Relaxed crystal structures

NaBiS2 (P41212), relaxed in r2SCAN+rVV10:
{"group": "P4_12_12", "cell": {"a": 5.692, "c": 11.551}, "sites": [["Na", "4a", 0.2459, 0.2459, 0], ["Bi", "4a", 0.7648, 0.7648, 0], ["S", "8b", 0.2311, 0.7443, 0.9938]]}

NaBiS2 (P41212), relaxed in r2SCANh:
{"group": "P4_12_12", "cell": {"a": 5.751, "c": 11.645}, "sites": [["Na", "4a", 0.2433, 0.2433, 0], ["Bi", "4a", 0.7659, 0.7659, 0], ["S", "8b", 0.2199, 0.7422, 0.9922]]}

NaBiS2 (C2/c), relaxed in r2SCAN+rVV10:
{"group": "C2/c", "cell": {"a": 8.014, "b": 8.058, "c": 6.982, "beta": 124.12}, "sites": [["Na", "4e", 0, 0.3734, 0.25], ["Bi", "4e", 0, 0.8907, 0.25], ["S", "8f", 0.2383, 0.1157, 0.2381]]}

NaBiS2 (C2/c), relaxed in r2SCAN+rVV10:
{"group": "C2/c", "cell": {"a": 8.1, "b": 15.997, "c": 7.07, "beta": 125.7}, "sites": [["Bi", "4e", 0, 0.061, 0.25], ["Bi", "4e", 0, 0.3137, 0.25], ["Na", "4e", 0, 0.5623, 0.25], ["Na", "4e", 0, 0.8128, 0.25], ["S", "8f", 0.2456, 0.0629, 0.7409], ["S", "8f", 0.2554, 0.3123, 0.7426]]}

NaBiS2 (R-3m), relaxed in r2SCAN+rVV10:
{"group": "R-3m", "cell": {"a": 4.023, "c": 20.03}, "sites": [["Na", "3a", 0, 0, 0], ["Bi", "3b", 0, 0, 0.5], ["S", "6c", 0, 0, 0.2475]]}
